Relaxed crystal structures

TiAgAu2P5 (Pmmm), relaxed in r2SCAN+rVV10:
{"group": "Pmmm", "cell": {"a": 3.291, "b": 3.898, "c": 12.952}, "sites": [["Ti", "1a", 0, 0, 0], ["Ag", "1h", 0.5, 0.5, 0.5], ["Au", "2r", 0, 0.5, 0.159], ["P", "1f", 0.5, 0.5, 0], ["P", "2q", 0, 0, 0.2645], ["P", "2s", 0.5, 0, 0.375]]}

TiAgAu2P5 (C2/m), relaxed in r2SCAN+rVV10:
{"group": "C2/m", "cell": {"a": 17.598, "b": 3.233, "c": 11.08, "beta": 102.35}, "sites": [["Ti", "4i", 0.2072, 0, 0.1597], ["P", "4i", 0.3038, 0, 0.022], ["P", "4i", 0.8143, 0, 0.2804], ["P", "4i", 0.2794, 0, 0.3918], ["P", "4i", 0.6197, 0, 0.2737], ["P", "4i", 0.0573, 0, 0.1602], ["Au", "4i", 0.9209, 0, 0.0625], ["Au", "4i", 0.4245, 0, 0.5327], ["Ag", "4i", 0.9562, 0, 0.3303]]}

TiP2 (C2/m), no spin, relaxed in r2SCAN+rVV10:
{"group": "C2/m", "cell": {"a": 8.493, "b": 3.192, "c": 7.758, "beta": 118.71}, "sites": [["Ti", "4i", 0.1569, 0, 0.2004], ["P", "4i", 0.3821, 0, 0.0716], ["P", "4i", 0.1491, 0, 0.526]]}

TiAgAu2P5 (P21/m), relaxed in r2SCAN+rVV10:
{"group": "P2_1/m", "cell": {"a": 6.406, "b": 3.258, "c": 68.731, "beta": 91.3}, "sites": [["P", "2e", 0.3834, 0.25, 0.0048], ["P", "2e", 0.0877, 0.75, 0.0161], ["Ti", "2e", 0.7733, 0.25, 0.02], ["Ti", "2e", 0.2782, 0.25, 0.0397], ["P", "2e", 0.5952, 0.75, 0.0439], ["P", "2e", 0.8938, 0.25, 0.0549], ["P", "2e", 0.1335, 0.75, 0.0644], ["P", "2e", 0.4338, 0.25, 0.0759], ["Ti", "2e", 0.751, 0.75, 0.0802], ["Ti", "2e", 0.2503, 0.75, 0.0986], ["P", "2e", 0.9515, 0.25, 0.1024], ["P", "2e", 0.6352, 0.75, 0.1167], ["P", "2e", 0.4123, 0.25, 0.1246], ["Ag", "2e", 0.8956, 0.25, 0.1389], ["Ag", "2e", 0.2953, 0.25, 0.1576], ["P", "2e", 0.9639, 0.25, 0.174], ["P", "2e", 0.8299, 0.75, 0.1902], ["Ag", "2e", 0.9293, 0.75, 0.2263], ["Ag", "2e", 0.4478, 0.75, 0.1876], ["P", "2e", 0.3153, 0.75, 0.2208], ["P", "2e", 0.4606, 0.25, 0.2368], ["Au", "2e", 0.294, 0.25, 0.2668], ["Au", "2e", 0.7576, 0.25, 0.2566], ["P", "2e", -0.0127, 0.25, 0.2835], ["P", "2e", -0.0587, 0.75, 0.3039], ["Au", "2e", 0.1862, 0.75, 0.329], ["Au", "2e", 0.6846, 0.75, 0.3267], ["P", "2e", 0.4531, 0.75, 0.3519], ["P", "2e", 0.472, 0.25, 0.3726], ["Au", "2e", 0.231, 0.25, 0.397], ["Au", "2e", 0.7309, 0.25, 0.3964], ["P", "2e", -0.0163, 0.25, 0.4208], ["P", "2e", -0.0151, 0.75, 0.4415], ["Au", "2e", 0.2398, 0.75, 0.4656], ["Au", "2e", 0.7397, 0.75, 0.4655], ["P", "2e", 0.4966, 0.75, 0.4896]]}

TiAgAu2P5 (Pm), relaxed in r2SCAN+rVV10:
{"group": "Pm", "cell": {"a": 6.173, "b": 3.262, "c": 61.605, "beta": 89.98}, "sites": [["P", "1a", 0.382, 0, 0.0054], ["P", "1b", 0.0914, 0.5, 0.0183], ["Ti", "1a", 0.7697, 0, 0.0222], ["Ti", "1a", 0.2697, 0, 0.0448], ["P", "1b", 0.5915, 0.5, 0.0489], ["P", "1a", 0.8806, 0, 0.0615], ["P", "1b", 0.1237, 0.5, 0.0727], ["P", "1a", 0.413, 0, 0.0863], ["Ti", "1b", 0.7371, 0.5, 0.0896], ["Ti", "1b", 0.2295, 0.5, 0.1117], ["P", "1a", 0.9196, 0, 0.1149], ["P", "1b", 0.6409, 0.5, 0.131], ["P", "1a", 0.3961, 0, 0.1396], ["P", "1a", 0.4206, 0, 0.1764], ["P", "1b", 0.19, 0.5, 0.1833], ["Au", "1b", 0.9157, 0.5, 0.1583], ["Au", "1b", 0.0806, 0.5, 0.219], ["Ag", "1a", 0.7517, 0, 0.199], ["Ag", "1a", 0.4338, 0, 0.2337], ["P", "1a", 0.7349, 0, 0.2609], ["P", "1b", 0.9673, 0.5, 0.2548], ["P", "1a", 0.7626, 0, 0.2979], ["P", "1b", 0.5308, 0.5, 0.3041], ["Au", "1b", 0.2484, 0.5, 0.2795], ["Au", "1b", 0.4261, 0.5, 0.3401], ["Ag", "1a", 0.0814, 0, 0.3229], ["Au", "1a", 0.7666, 0, 0.3572], ["P", "1a", 0.063, 0, 0.3818], ["P", "1b", 0.2949, 0.5, 0.3755], ["P", "1a", 0.0899, 0, 0.4189], ["P", "1b", 0.8581, 0.5, 0.425], ["Au", "1b", 0.5774, 0.5, 0.4003], ["Au", "1b", 0.7537, 0.5, 0.4611], ["Ag", "1a", 0.4078, 0, 0.444], ["Au", "1a", 0.0936, 0, 0.4784], ["P", "1a", 0.3909, 0, 0.5028], ["P", "1b", 0.6228, 0.5, 0.4965], ["P", "1a", 0.4176, 0, 0.5399], ["P", "1b", 0.1858, 0.5, 0.5461], ["Au", "1b", 0.9054, 0.5, 0.5212], ["Au", "1b", 0.0808, 0.5, 0.5822], ["Ag", "1a", 0.7351, 0, 0.5651], ["Au", "1a", 0.4206, 0, 0.5995], ["P", "1a", 0.718, 0, 0.6238], ["P", "1b", 0.9499, 0.5, 0.6175], ["P", "1a", 0.7446, 0, 0.661], ["P", "1b", 0.5129, 0.5, 0.6671], ["Au", "1b", 0.2323, 0.5, 0.6423], ["Au", "1b", 0.4077, 0.5, 0.7032], ["Ag", "1a", 0.0638, 0, 0.6859], ["Au", "1a", 0.7487, 0, 0.7202], ["P", "1a", 0.0435, 0, 0.7447], ["P", "1b", 0.2758, 0.5, 0.7386], ["P", "1a", 0.07, 0, 0.782], ["P", "1b", 0.8385, 0.5, 0.7883], ["Au", "1b", 0.5559, 0.5, 0.7637], ["Au", "1b", 0.7288, 0.5, 0.8243], ["Ag", "1a", 0.3881, 0, 0.8068], ["Ag", "1a", 0.0724, 0, 0.8405], ["P", "1b", 0.615, 0.5, 0.8603], ["P", "1a", 0.3756, 0, 0.8686], ["P", "1b", 0.0873, 0.5, 0.8841], ["Ti", "1a", 0.7742, 0, 0.8886], ["Ti", "1a", 0.2693, 0, 0.91], ["P", "1b", 0.5925, 0.5, 0.9141], ["P", "1a", 0.8818, 0, 0.9272], ["P", "1b", 0.1251, 0.5, 0.9382], ["P", "1a", 0.4154, 0, 0.9507], ["Ti", "1b", 0.7373, 0.5, 0.9551], ["Ti", "1b", 0.2376, 0.5, 0.9775], ["P", "1a", 0.9161, 0, 0.9816], ["P", "1b", 0.6253, 0.5, 0.9944]]}

TiAgAu2P5 (P21/m), relaxed in r2SCAN+rVV10:
{"group": "P2_1/m", "cell": {"a": 6.054, "b": 3.284, "c": 16.741, "beta": 86.57}, "sites": [["Ti", "2e", 0.2373, 0.25, -0.0112], ["P", "2e", 0.5326, 0.25, 0.0871], ["P", "2e", 0.0981, 0.75, 0.0865], ["P", "2e", 0.4659, 0.25, 0.2199], ["P", "2e", 0.679, 0.75, 0.2594], ["Ag", "2e", 0.0853, 0.75, 0.2325], ["Au", "2e", 0.6724, 0.75, 0.3975], ["Au", "2e", 0.2656, 0.25, 0.3556], ["P", "2e", 0.121, 0.25, 0.4892]]}

TiAgAu2P5 (C2/m), relaxed in r2SCAN+rVV10:
{"group": "C2/m", "cell": {"a": 23.71, "b": 3.274, "c": 18.175, "beta": 119.15}, "sites": [["Ti", "4i", 0.0423, 0, 0.0938], ["Ti", "4i", 0.3486, 0, 0.029], ["Ag", "4i", 0.1343, 0, 0.6762], ["Ag", "4i", 0.1736, 0, 0.4414], ["Au", "4i", 0.2672, 0, 0.8354], ["Au", "4i", 0.3362, 0, 0.1845], ["Au", "4i", 0.3444, 0, 0.4411], ["Au", "4i", 0.435, 0, 0.6783], ["P", "4i", 0.0128, 0, 0.5674], ["P", "4i", 0.0528, 0, 0.8731], ["P", "4i", 0.1448, 0, 0.077], ["P", "4i", 0.2228, 0, 0.9436], ["P", "4i", 0.2328, 0, 0.3624], ["P", "4i", 0.3008, 0, 0.73], ["P", "4i", 0.4064, 0, 0.7865], ["P", "4i", 0.4434, 0, 0.2064], ["P", "4i", 0.4461, 0, 0.0042], ["P", "4i", 0.4473, 0, 0.5586]]}
